Relaxed structures: Im-3m Cs(100) on Fm-3m TaN(100)

1 cell of Cs(100) on 4 of TaN(100), with [010] along [011]; the film is strained by +0.7% and +0.7% in the plane and −0.8% along its normal. The learned potential PET-MAD placed the film on the substrate, for up to three pairs of terminations. DFT then relaxed up to 6 Å on each side of the interface, with the rest of the substrate held and the rest of the film rigid, and the same atoms of each slab alone.

The strained slab of Im-3m Cs(100) alone (Cs4), relaxed in r2SCAN+rVV10:
4
Lattice="6.2063 0 0 0 6.2063 0 0 0 22.4" pbc="T T F"
Cs 3.448 1.522 6.526
Cs 0.319 4.63 9.697
Cs 3.393 1.523 12.821
Cs 0.29 4.63 15.874
